Relaxed point defects in Hf2ON2 (P1)

Each is one defect in a periodic cell, named by the atoms that it adds and removes. Nearby atoms may have rearranged, and its site needn't be the most stable one. Unless it was free, the lattice is the bulk crystal's, which may come from another functional.

One interstitial Zn atom (Hf32N32O16Zn), loosely relaxed in r2SCAN:
81
Lattice="5.7817 -4.076 7.1268 5.7941 8.2042 0.0006 -5.789 4.1298 7.1288" pbc="T T T"
Zn 1.504 2.087 0.515
Hf 2.53 4.521 0.594
Hf 5.364 5.451 1.845
O 4.801 7.621 1.817
N 2.11 2.955 2.071
Hf 3.013 0.942 2.377
N 3.308 5.386 2.392
N 0.394 4.529 3.649
Hf 2.893 10.21 3.58
N -0.744 1.975 3.72
N 6.179 6.054 3.663
Hf 2.443 4.024 3.842
Hf 5.336 8.09 3.883
O 1.667 0.304 3.957
N 3.139 8.172 4.016
O 3.754 2.137 4.108
Hf -0.43 6.395 4.094
Hf 8.204 6.383 4.104
Hf -0.364 3.373 5.309
Hf 8.283 3.397 5.329
N 3.377 5.221 5.341
O -2.642 3.128 5.357
O 6.031 3.146 5.394
O 3.625 -0.698 5.503
Hf 5.5 5.358 5.627
O 0.787 7.488 5.563
N 1.632 3.072 5.693
Hf 2.623 1.234 5.758
Hf -0.249 9.452 5.765
Hf 5.715 -1.046 5.899
N -0.958 5.346 5.946
N 7.638 5.349 5.928
Hf 2.922 7.23 5.871
N 5.074 7.406 5.863
Hf 5.744 -4.037 7.121
Hf 2.874 4.139 7.123
N 1.615 0.197 7.235
O -0.752 2.436 7.247
N 3.642 2.113 7.334
O 7.927 2.485 7.258
N -1.227 8.363 7.262
O 4.494 -2.282 7.417
Hf 2.625 -1.656 7.382
Hf -0.118 6.566 7.4
N 0.771 10.332 7.352
N 6.002 0.424 7.5
Hf -2.947 2.494 7.49
Hf 5.694 2.519 7.464
N 3.138 8.586 7.515
N -3.547 4.498 7.568
N 4.909 4.562 7.569
O 1.958 6.04 7.596
Hf 5.336 8.494 7.713
Hf 2.436 1.348 8.937
O 1.903 3.51 8.95
N -0.791 5.308 8.93
N 7.755 5.348 8.936
N 4.796 7.013 9.144
Hf 5.585 -0.817 9.17
Hf 2.748 7.375 9.23
O 3.394 -0.513 9.282
Hf -0.253 3.212 9.274
Hf 8.366 3.291 9.269
O 0.519 7.687 9.304
N 6.304 3.015 9.443
Hf 5.719 5.127 9.402
N 0.399 1.215 9.511
N -2.334 2.979 9.48
Hf 0.035 6.107 10.748
N 3.317 1.964 10.769
N 3.267 8.653 10.807
N 2.166 6.071 10.908
Hf 5.33 8.103 10.991
Hf 2.415 3.969 11.094
O 4.567 4.428 11.106
N 0.267 4.046 11.165
O 6.593 6.314 11.213
N 0.522 1.08 12.416
Hf 2.701 1.173 12.612
N 4.502 7.181 12.851
N 2.222 3.25 13.076

One interstitial Zn atom (Hf32N32O16Zn, charge +1, atomic moments summing to 0.8 μB), loosely relaxed in r2SCAN:
81
Lattice="5.7817 -4.076 7.1268 5.7941 8.2042 0.0006 -5.789 4.1298 7.1288" pbc="T T T"
Zn 1.636 2.147 0.415
Hf 2.525 4.561 0.597
Hf 5.365 5.438 1.847
O 4.797 7.606 1.816
N 2.004 2.929 2.076
Hf -0.19 3.296 2.084
Hf 2.588 7.37 2.154
Hf 2.978 0.932 2.387
N 3.302 5.362 2.391
Hf 2.895 10.202 3.585
N -0.741 1.979 3.733
N 0.396 4.538 3.667
N 6.183 6.047 3.667
Hf 2.451 4.013 3.863
Hf 5.335 8.085 3.894
O 1.67 0.295 3.975
N 3.14 8.168 4.022
O 3.729 2.154 4.093
Hf -0.43 6.408 4.093
Hf 8.203 6.373 4.11
Hf -0.367 3.369 5.327
Hf 8.281 3.395 5.326
N 3.387 5.213 5.341
O -2.655 3.13 5.372
O 6.031 3.149 5.391
O 3.644 -0.713 5.53
Hf 5.515 5.36 5.641
O 0.779 7.479 5.561
N 1.629 3.068 5.707
Hf 2.613 1.231 5.763
Hf -0.257 9.433 5.757
Hf 5.725 -1.006 5.85
N -0.994 5.345 5.942
N 7.673 5.352 5.948
Hf 2.92 7.225 5.875
N 5.073 7.404 5.865
Hf 2.879 4.142 7.128
Hf 11.517 4.116 7.106
N 1.632 0.162 7.244
O -0.756 2.438 7.249
N 3.644 2.108 7.333
O 7.931 2.493 7.26
N -1.243 8.356 7.257
N 0.765 10.305 7.344
Hf 2.702 -1.65 7.39
Hf -0.134 6.56 7.397
O 4.659 -2.229 7.541
N 6.026 0.415 7.492
Hf -2.958 2.483 7.491
Hf 5.691 2.522 7.462
N 3.139 8.589 7.512
N -3.677 4.482 7.606
N 4.918 4.56 7.57
O 1.952 6.038 7.589
Hf 5.338 8.484 7.711
Hf 2.431 1.348 8.931
N -0.827 5.313 8.925
N 7.786 5.347 8.928
O 1.902 3.513 8.951
N 4.797 7.012 9.143
Hf 2.747 7.371 9.224
O 3.406 -0.504 9.292
Hf -0.267 3.219 9.255
O 0.515 7.68 9.294
N 6.306 3.014 9.443
Hf 5.738 5.133 9.397
N 0.396 1.22 9.51
N -2.344 2.984 9.477
Hf 0.025 6.124 10.735
N 3.314 1.961 10.758
N 3.266 8.649 10.803
N 2.157 6.078 10.896
Hf 5.326 8.11 10.977
Hf 2.418 3.987 11.064
N 0.26 4.063 11.144
O 4.564 4.428 11.093
O 6.594 6.316 11.205
N 0.492 1.102 12.439
Hf 2.695 1.158 12.557
N 4.5 7.171 12.85
N 2.222 3.256 13.046

One interstitial Zn atom (Hf64N64O32Zn, charge +2), relaxed in r2SCAN:
161
Lattice="11.5707 -8.2058 -0.002 11.5831 4.0744 -7.1282 11.5758 4.1282 7.1274" pbc="T T T"
Hf 20.166 -1.691 -6.869
Hf 14.431 2.444 -6.795
Hf 16.928 0.214 -6.545
N 19.402 -2.923 -5.341
Hf 19.811 1.271 -5.278
O 10.631 3.475 -5.339
Hf 19.924 -4.939 -5.159
N 16.392 -1.25 -5.098
Hf 14.345 -0.883 -5.029
Hf 23.029 -0.864 -5.028
Hf 17.064 3.169 -4.985
Hf 17.331 -3.131 -4.861
O 20.769 -0.605 -4.938
Hf 14.481 5.077 -4.879
N 14.989 2.941 -4.799
N 17.768 1.169 -4.745
Hf 20.272 -2.152 -3.529
Hf 11.581 -2.127 -3.52
N 20.671 1.903 -3.467
Hf 17.378 6.07 -3.529
N 13.726 -2.162 -3.366
N 22.403 -2.141 -3.358
N 14.856 0.4 -3.443
N 23.559 0.397 -3.445
N 11.883 1.888 -3.439
Hf 16.925 -0.14 -3.268
Hf 25.615 -0.138 -3.27
Zn 9.783 1.917 -3.275
Hf 14.017 -4.261 -3.231
Hf 22.793 -4.151 -3.192
O 16.16 -3.834 -3.177
Hf 19.804 3.932 -3.235
O 13.286 4.376 -3.169
N 20.557 -4.299 -3.149
O 18.195 -1.965 -3.055
O 26.87 -1.954 -3.058
N 17.624 4.014 -3.119
Hf 16.91 -5.952 -3.038
Hf 13.999 2.248 -3.03
Hf 22.7 2.25 -3.034
Hf 14.093 -0.768 -1.789
Hf 22.772 -0.732 -1.774
N 17.874 1.062 -1.788
N 26.56 1.07 -1.787
O 11.816 -0.955 -1.71
O 20.502 -0.999 -1.738
O 29.186 -0.988 -1.738
N 9.164 1.031 -1.743
O 18.182 -4.84 -1.567
O 15.258 3.325 -1.595
O 23.955 3.339 -1.589
Hf 14.228 -6.972 -1.485
Hf 20.007 1.207 -1.494
Hf 28.693 1.22 -1.483
Hf 8.417 -2.939 -1.355
Hf 17.099 -2.907 -1.363
Hf 25.805 -2.899 -1.358
N 7.399 -1.107 -1.413
N 16.099 -1.084 -1.411
N 24.784 -1.087 -1.407
Hf 22.892 5.296 -1.422
Hf 11.614 -5.116 -1.256
N 13.771 -4.931 -1.262
Hf 11.437 1.218 -1.291
Hf 17.392 3.073 -1.269
Hf 26.083 3.084 -1.26
N 19.56 3.251 -1.266
N 4.831 1.234 -1.172
N 13.516 1.227 -1.151
N 22.177 1.22 -1.166
N 10.892 3.292 -1.23
Hf 20.254 -5.06 -1.133
Hf 11.587 -8.198 -0.013
Hf 8.666 -0.037 0.022
Hf 17.368 -0.012 0
Hf 26.048 0.004 -0.005
N 7.449 -4.017 0.13
N 16.135 -4.01 0.122
O 5.034 -1.697 0.126
O 13.714 -1.703 0.127
O 22.399 -1.69 0.132
N 13.253 4.207 0.127
N 21.938 4.198 0.09
O 19.512 6.488 0.094
N 9.44 -2.043 0.222
N 18.134 -2.038 0.214
N 26.815 -2.036 0.219
N 23.955 6.16 0.158
Hf 17.25 -5.772 0.278
Hf 28.855 -1.638 0.322
Hf 14.385 2.448 0.293
Hf 23.057 2.418 0.255
N 11.83 -3.745 0.386
N 20.511 -3.724 0.414
Hf 11.508 -1.654 0.368
Hf 20.188 -1.612 0.352
N 2.062 0.417 0.438
N 19.416 0.418 0.442
N 28.091 0.415 0.446
N 17.625 4.45 0.364
N 26.311 4.456 0.382
O 10.667 -6.297 0.463
N 10.707 0.412 0.495
O 7.785 1.914 0.472
O 16.453 1.898 0.461
O 25.136 1.899 0.461
Hf 14.04 -3.855 0.588
Hf 22.732 -3.831 0.609
Hf 19.807 4.316 0.557
Hf 22.794 5.381 1.695
Hf 16.923 -2.792 1.843
Hf 25.603 -2.777 1.846
O 7.672 -0.621 1.807
O 16.369 -0.621 1.809
O 25.052 -0.611 1.814
N 4.94 1.192 1.784
N 13.622 1.201 1.785
N 22.308 1.212 1.793
N 13.488 -5.328 2.025
N 10.613 2.887 2.032
N 19.263 2.858 2.022
Hf 20.127 -4.958 2.136
Hf 14.179 -0.9 2.135
Hf 22.862 -0.883 2.138
Hf 17.203 3.243 2.086
O 23.699 3.559 2.141
O 17.89 -4.662 2.168
O 15 3.551 2.159
N 12.108 -1.127 2.328
N 20.791 -1.122 2.33
N 29.489 -1.128 2.299
Hf 11.575 1.001 2.294
Hf 20.254 0.977 2.262
N 20.657 5.26 2.31
N 14.877 -2.905 2.381
N 23.564 -2.888 2.391
Hf 14.485 1.987 3.599
N 20.658 -3.673 3.684
N 17.774 -2.177 3.667
N 26.465 -2.166 3.661
N 16.623 1.956 3.749
N 17.741 4.508 3.672
N 7.949 1.957 3.759
Hf 22.716 -4.199 3.86
Hf 16.91 -0.141 3.894
Hf 19.728 3.858 3.861
N 14.722 -0.059 4.01
N 23.404 -0.044 4.017
O 10.359 0.3 3.958
O 19.042 0.295 3.963
Hf 19.792 -1.818 4.099
O 21.064 2.149 4.076
O 12.397 2.18 4.065
Hf 19.873 -4.821 5.327
N 23.669 -2.994 5.336
Hf 16.951 3.374 5.341
O 14.723 3.151 5.384
O 21.053 -0.727 5.562
N 10.313 3.053 5.716
N 16.662 -0.811 5.867
N 19.287 -2.855 5.97

One interstitial Al atom (AlHf32N32O16, charge +3), loosely relaxed in r2SCAN:
81
Lattice="5.7817 -4.076 7.1268 5.7941 8.2042 0.0006 -5.789 4.1298 7.1288" pbc="T T T"
Hf 2.455 4.331 0.566
Hf 5.459 5.376 1.673
O 4.866 7.599 1.779
N 1.896 2.872 2.022
Hf -0.16 3.27 2.074
Hf 2.912 0.992 2.241
N 3.32 5.295 2.395
Hf 5.788 2.019 3.609
Hf 2.915 10.199 3.59
N 0.37 4.513 3.674
N 5.923 5.996 3.734
N -0.781 1.987 3.77
Hf 2.349 3.839 3.864
Al 3.983 6.083 3.858
N 3.238 7.888 3.945
O 1.7 0.277 3.956
Hf 5.46 8.224 3.958
O 3.7 2.144 4.078
Hf -0.441 6.388 4.082
Hf 8.219 6.392 4.112
Hf 8.304 3.369 5.326
N 3.402 5.193 5.304
O -2.64 3.151 5.376
O 6.032 3.173 5.438
Hf -0.421 3.414 5.362
O 3.668 -0.753 5.528
O 0.828 7.517 5.552
N 1.615 3.029 5.712
Hf -0.269 9.447 5.7
Hf 2.656 1.212 5.786
Hf 5.821 -0.987 5.854
Hf 5.658 5.36 5.874
N 5.084 7.435 5.906
N -0.961 5.379 5.95
N 7.724 5.368 5.98
Hf 2.872 7.301 6.03
Hf -5.767 4.139 7.122
Hf 2.868 4.111 7.135
O 7.943 2.395 7.224
N -1.217 8.348 7.241
N 1.672 0.127 7.261
O -0.751 2.46 7.261
N 0.812 10.3 7.274
Hf 2.812 -1.61 7.41
N 3.643 2.097 7.355
Hf -0.105 6.562 7.389
N 6.035 0.385 7.505
Hf -2.937 2.538 7.465
Hf 5.685 2.471 7.467
O 4.868 -2.151 7.591
N -3.718 4.559 7.56
N 4.882 4.555 7.626
O 2.007 6.055 7.574
N 3.155 8.631 7.561
Hf 5.372 8.516 7.742
O 1.887 3.533 8.927
N 7.83 5.345 8.923
N -0.84 5.352 8.916
Hf 2.437 1.355 8.994
Hf 8.335 3.337 9.052
N 4.83 7.03 9.167
O 3.383 -0.543 9.33
Hf -0.294 3.251 9.276
Hf 2.776 7.382 9.27
O 0.572 7.705 9.266
N 6.334 3.02 9.414
Hf 5.749 5.145 9.435
N 0.403 1.256 9.523
N -2.383 3.013 9.47
N 3.313 1.985 10.787
N 3.278 8.683 10.82
N 2.153 6.108 10.892
Hf 2.436 4.007 11.022
Hf 5.355 8.151 10.999
N 0.254 4.103 11.143
O 4.581 4.438 11.081
O 6.627 6.298 11.2
N 0.514 1.148 12.462
Hf 2.639 1.293 12.759
N 4.524 7.197 12.84
N 2.191 3.337 12.997

One interstitial Al atom (AlHf32N32O16, charge +1), loosely relaxed in r2SCAN:
81
Lattice="5.7817 -4.076 7.1268 5.7941 8.2042 0.0006 -5.789 4.1298 7.1288" pbc="T T T"
Hf 2.687 3.815 0.592
Hf 5.31 5.424 1.805
O 4.788 7.588 1.803
Hf 3.019 1.032 2.113
Hf -0.188 3.007 2.144
N 1.833 2.735 2.227
Al 1.159 5.335 2.17
N 3.052 5.289 2.308
N 0.418 4.555 3.646
N 6.17 6.038 3.641
Hf 2.88 10.24 3.664
N -0.754 1.954 3.835
Hf 5.364 8.066 3.933
O 1.671 0.275 3.998
Hf 2.539 3.834 3.985
N 3.147 8.179 4.002
O 3.782 2.129 4.075
Hf 8.221 6.418 4.065
Hf -0.512 6.429 4.183
O 6.023 3.189 5.318
Hf 8.312 3.407 5.32
N 3.415 5.177 5.333
O -2.634 3.145 5.437
Hf -0.375 3.368 5.379
O 3.724 -0.711 5.581
Hf 5.556 5.386 5.608
O 0.793 7.492 5.583
N 1.647 3.034 5.727
Hf 2.641 1.166 5.752
Hf -3.074 5.372 5.787
Hf -0.232 9.457 5.758
Hf 5.854 -0.99 5.878
N -0.91 5.317 5.926
N 7.702 5.414 5.929
Hf 2.904 7.216 5.867
N 5.085 7.395 5.869
Hf 2.888 4.14 7.147
N 1.668 0.126 7.247
O 7.878 2.797 7.239
N 3.696 2.078 7.312
O -0.722 2.401 7.251
Hf 5.698 2.619 7.304
N -1.177 8.404 7.251
Hf 2.763 -1.619 7.371
Hf -0.197 6.555 7.429
N 0.764 10.28 7.376
Hf -2.96 2.468 7.491
N 3.164 8.572 7.491
O 4.863 -2.171 7.617
N -3.781 4.466 7.57
N 4.952 4.556 7.573
O 2.009 6.019 7.602
Hf 5.366 8.474 7.715
N 6.206 0.456 7.758
O 1.935 3.478 8.949
N -0.667 5.218 8.929
N 7.793 5.401 8.928
Hf 2.49 1.332 8.991
Hf 8.487 3.46 9.136
N 4.815 7.002 9.159
Hf 2.756 7.378 9.217
O 3.429 -0.542 9.33
Hf -0.269 3.188 9.291
O 0.502 7.698 9.286
N -2.341 3.005 9.437
N 6.348 2.967 9.45
Hf 5.751 5.156 9.404
N 0.453 1.184 9.51
Hf 0.057 6.088 10.691
N 3.306 1.964 10.824
N 3.3 8.681 10.785
N 2.176 6.086 10.873
Hf 2.441 3.983 11.009
Hf 5.348 8.15 10.991
O 4.599 4.429 11.075
N 0.271 4.037 11.168
O 6.607 6.331 11.222
N 0.49 1.169 12.493
N 4.534 7.193 12.834
N 2.161 3.336 12.957
Hf 5.801 8.246 14.234

One interstitial Al atom (AlHf32N32O16, charge +2, atomic moments summing to 0.7 μB), loosely relaxed in r2SCAN:
81
Lattice="5.7817 -4.076 7.1268 5.7941 8.2042 0.0006 -5.789 4.1298 7.1288" pbc="T T T"
Hf 2.66 3.853 0.585
Hf 5.317 5.419 1.811
O 4.795 7.587 1.803
Hf -0.185 3.008 2.142
Hf 2.95 0.957 2.214
N 1.87 2.747 2.184
Al 1.152 5.352 2.192
N 3.048 5.301 2.305
N 6.174 6.034 3.643
N 0.421 4.556 3.657
Hf 2.885 10.235 3.656
N -0.737 1.956 3.833
Hf 5.363 8.065 3.93
O 1.697 0.277 3.965
Hf 2.544 3.845 3.994
N 3.162 8.18 3.995
O 3.767 2.131 4.101
Hf 8.223 6.391 4.079
Hf -0.522 6.439 4.192
O 6.019 3.189 5.32
Hf 8.311 3.396 5.327
N 3.421 5.179 5.333
O -2.642 3.157 5.423
Hf -0.372 3.377 5.378
O 3.719 -0.712 5.582
Hf 5.562 5.386 5.616
O 0.806 7.489 5.574
N 1.647 3.038 5.73
Hf -3.108 5.346 5.718
Hf 2.644 1.171 5.766
Hf -0.238 9.449 5.758
Hf 5.846 -0.997 5.864
N -0.933 5.336 5.948
N 7.707 5.403 5.936
Hf 2.921 7.223 5.856
N 5.094 7.399 5.865
Hf 2.898 4.135 7.149
Hf 0.018 12.319 7.112
O -0.73 2.416 7.246
O 7.883 2.767 7.239
N 1.668 0.128 7.254
N 3.696 2.079 7.318
Hf 5.703 2.618 7.306
N -1.159 8.35 7.267
Hf 2.766 -1.616 7.373
Hf -0.105 6.545 7.422
N 0.761 10.283 7.378
Hf -2.96 2.469 7.484
N 3.166 8.572 7.488
O 4.877 -2.166 7.612
N -3.76 4.496 7.574
N 4.954 4.555 7.576
O 1.995 6.022 7.595
Hf 5.365 8.476 7.715
N 6.228 0.466 7.763
O 1.921 3.489 8.939
N -0.769 5.271 8.924
N 7.798 5.402 8.929
Hf 2.482 1.331 8.984
Hf 8.495 3.459 9.128
N 4.819 7.004 9.16
Hf 2.763 7.385 9.226
O 3.447 -0.54 9.32
Hf -0.272 3.198 9.27
O 0.519 7.693 9.292
N -2.345 2.981 9.439
Hf 5.757 5.155 9.409
N 0.437 1.202 9.508
N 6.347 2.98 9.459
Hf 0.041 6.104 10.698
N 3.296 1.958 10.818
N 3.302 8.669 10.792
N 2.169 6.085 10.872
Hf 2.431 3.992 11.001
Hf 5.346 8.14 10.985
O 4.591 4.425 11.085
N 0.262 4.046 11.151
O 6.609 6.317 11.226
N 0.492 1.159 12.485
N 4.536 7.185 12.84
N 2.156 3.322 12.951

One interstitial C atom (CHf32N32O16, charge +4), loosely relaxed in r2SCAN:
81
Lattice="5.7817 -4.076 7.1268 5.7941 8.2042 0.0006 -5.789 4.1298 7.1288" pbc="T T T"
Hf 2.454 4.319 0.561
O 4.723 7.569 1.826
Hf 5.301 5.462 1.854
N 1.866 2.806 2.024
Hf -0.18 3.241 2.107
Hf 2.571 7.286 2.155
N 3.273 5.262 2.365
Hf 2.815 1.026 2.5
Hf 5.825 2.023 3.628
Hf 2.888 10.179 3.604
N 6.178 6.01 3.662
N -0.74 1.925 3.754
N 0.351 4.513 3.754
Hf 2.431 4.001 3.877
Hf 5.309 8.034 3.909
O 1.636 0.275 4.014
O 3.721 2.134 4.009
N 3.133 8.125 4.026
Hf 8.212 6.351 4.107
Hf -0.357 3.249 5.323
Hf 8.231 3.369 5.347
N 3.397 5.173 5.339
O -2.632 3.142 5.384
O 6.009 3.093 5.365
O 3.67 -0.743 5.554
O 0.791 7.451 5.55
N 1.648 3.006 5.703
Hf 5.53 5.327 5.651
Hf -0.245 9.458 5.714
Hf 2.631 1.174 5.806
Hf 5.789 -0.969 5.885
Hf 2.97 7.186 5.864
N 5.085 7.371 5.884
N 7.692 5.322 5.971
N -0.966 5.287 6.248
Hf 2.891 4.1 7.129
Hf 11.28 4.075 7.063
N -1.177 8.393 7.235
N 1.65 0.121 7.277
O -0.725 2.395 7.28
O 7.905 2.41 7.257
N 0.777 10.503 7.334
Hf 2.748 -1.667 7.416
N 3.658 2.067 7.359
Hf 0.106 6.787 7.406
N 6.056 0.358 7.508
Hf -2.938 2.429 7.469
Hf 5.705 2.473 7.48
N -2.926 4.781 7.496
C -1.618 5.074 7.453
N 3.129 8.596 7.51
O 4.822 -2.159 7.601
N 4.94 4.516 7.566
O 2.06 6.049 7.614
Hf 5.368 8.46 7.699
N -0.912 5.292 8.643
O 1.869 3.49 8.944
N 7.808 5.294 8.922
Hf 2.474 1.321 8.959
N 4.819 7.012 9.157
O 3.398 -0.542 9.314
Hf -0.288 3.119 9.305
Hf 2.796 7.372 9.255
O 0.495 7.644 9.285
Hf 5.76 5.127 9.372
N -2.409 3.02 9.455
N 6.272 2.98 9.467
N 0.408 1.205 9.563
N 3.359 1.962 10.775
N 3.299 8.642 10.824
N 2.136 6.095 10.874
Hf 2.446 4.019 10.995
Hf 5.339 8.104 10.96
N 0.206 4.103 11.104
O 4.575 4.467 11.107
Hf 5.369 2.339 11.171
O 6.601 6.328 11.209
N 0.497 1.074 12.572
Hf 2.535 1.264 12.566
N 2.175 3.299 12.945
N 4.451 7.153 12.851

One interstitial C atom (CHf64N64O32, charge +2), relaxed in r2SCAN:
161
Lattice="11.5707 -8.2058 -0.002 11.5831 4.0744 -7.1282 11.5758 4.1282 7.1274" pbc="T T T"
Hf 20.02 -1.702 -6.883
Hf 14.417 2.376 -6.77
Hf 16.935 0.231 -6.542
N 19.36 -2.923 -5.328
Hf 11.124 1.312 -5.28
Hf 19.839 1.286 -5.293
O 10.547 3.478 -5.297
N 16.374 -1.233 -5.112
Hf 22.908 -0.963 -5.107
Hf 19.937 -5.017 -4.987
Hf 14.323 -0.875 -5.007
O 20.791 -0.583 -4.973
Hf 17.162 3.148 -4.995
Hf 17.315 -3.125 -4.87
N 15.025 2.948 -4.813
N 17.795 1.159 -4.733
Hf 14.716 4.991 -4.618
Hf 20.241 -2.141 -3.525
N 23.562 0.357 -3.506
N 11.986 1.914 -3.455
N 20.685 1.908 -3.464
Hf 17.464 6.082 -3.505
N 22.405 -2.182 -3.398
N 13.72 -2.146 -3.377
N 14.865 0.408 -3.446
Hf 13.993 -4.225 -3.252
Hf 8.24 -0.12 -3.265
Hf 16.927 -0.133 -3.26
Hf 22.688 -4.264 -3.222
O 16.138 -3.819 -3.17
Hf 25.603 -0.108 -3.243
Hf 19.843 3.93 -3.206
N 20.498 -4.181 -3.107
O 18.166 -1.94 -3.053
N 17.645 4.01 -3.102
O 13.287 4.364 -3.114
Hf 16.923 -5.923 -3.025
O 26.891 -1.95 -3.04
Hf 13.999 2.241 -2.994
Hf 22.711 2.236 -3.041
Hf 22.769 -0.755 -1.82
Hf 5.406 -0.728 -1.768
Hf 14.081 -0.734 -1.794
N 9.201 1.082 -1.78
N 17.875 1.073 -1.781
N 26.507 1.074 -1.809
O 11.819 -0.976 -1.725
O 20.503 -0.981 -1.746
O 29.184 -0.985 -1.735
Hf 14.251 -6.915 -1.588
O 18.154 -4.856 -1.57
O 15.275 3.36 -1.558
O 23.949 3.371 -1.569
Hf 11.322 1.226 -1.469
Hf 20.019 1.215 -1.479
Hf 28.671 1.223 -1.503
Hf 8.404 -2.894 -1.381
Hf 17.103 -2.888 -1.373
N 16.089 -1.071 -1.404
N 24.777 -1.088 -1.415
N 7.412 -1.049 -1.4
Hf 22.904 5.325 -1.355
Hf 11.553 -5.11 -1.276
N 13.759 -4.903 -1.289
Hf 25.771 -2.919 -1.318
Hf 26.062 3.092 -1.257
Hf 20.29 -5.111 -1.246
N 13.504 1.233 -1.151
N 22.207 1.218 -1.18
Hf 17.409 3.089 -1.242
N 10.879 3.276 -1.249
N 19.576 3.262 -1.244
N 4.794 1.252 -1.146
Hf 8.685 0.01 -0.004
Hf 17.363 0.007 0.004
Hf 26.028 -0.005 0.004
Hf 34.601 0.047 -0.003
N 16.128 -3.989 0.109
N 7.414 -3.949 0.109
O 5.049 -1.702 0.136
O 13.717 -1.703 0.113
O 22.398 -1.69 0.118
N 21.939 4.235 0.125
O 19.502 6.524 0.132
N 9.451 -2.038 0.206
N 18.125 -2.028 0.221
N 26.801 -2.031 0.24
N 13.241 4.2 0.153
N 23.921 6.276 0.23
O 10.379 -6.305 0.318
Hf 17.266 -5.755 0.275
Hf 11.486 -1.624 0.346
Hf 20.186 -1.623 0.337
Hf 28.862 -1.628 0.347
Hf 14.372 2.431 0.297
Hf 23.043 2.448 0.266
N 11.837 -3.782 0.381
N 20.513 -3.735 0.385
N 19.41 0.429 0.44
N 28.066 0.428 0.429
N 17.621 4.47 0.389
N 26.282 4.498 0.377
Hf 14.05 -3.756 0.502
N 10.733 0.423 0.456
O 7.78 1.911 0.467
O 16.451 1.908 0.484
O 25.135 1.921 0.465
Hf 22.706 -3.841 0.587
Hf 19.82 4.363 0.591
N 13.563 -7.493 0.652
C 12.937 -6.409 1.166
Hf 16.912 -2.779 1.836
Hf 25.587 -2.788 1.844
O 7.701 -0.623 1.816
O 16.34 -0.618 1.815
O 25.043 -0.603 1.814
N 5.047 1.176 1.815
N 13.619 1.207 1.812
N 22.288 1.219 1.78
N 13.622 -5.48 1.908
N 10.608 2.896 2.039
N 19.272 2.898 2.032
Hf 20.131 -4.934 2.103
Hf 22.835 -0.872 2.121
Hf 17.227 3.269 2.121
O 17.892 -4.64 2.163
Hf 14.162 -0.88 2.153
O 14.984 3.56 2.191
O 23.675 3.568 2.161
N 12.101 -1.125 2.315
N 20.774 -1.113 2.312
N 29.441 -1.121 2.318
Hf 11.558 1.005 2.276
Hf 20.233 1.014 2.257
N 14.831 -2.935 2.353
N 23.545 -2.881 2.397
N 20.659 5.318 2.387
Hf 14.455 2.016 3.624
Hf 23.132 2.018 3.594
N 20.652 -3.66 3.687
N 17.738 -2.153 3.658
N 26.447 -2.163 3.674
N 17.757 4.546 3.696
N 7.974 1.968 3.768
N 16.594 1.989 3.797
Hf 22.707 -4.186 3.854
Hf 16.893 -0.121 3.902
O 19.009 0.325 3.935
N 14.703 -0.047 4.021
N 23.386 -0.034 4.004
O 10.377 0.31 3.976
Hf 19.776 -1.795 4.073
O 12.385 2.209 4.089
O 21.063 2.201 4.068
Hf 19.856 -4.802 5.344
N 23.676 -2.998 5.393
O 21.001 -0.686 5.491
O 14.667 3.195 5.484
N 10.294 3.082 5.745
N 19.22 -2.847 5.926
N 16.632 -0.813 5.875
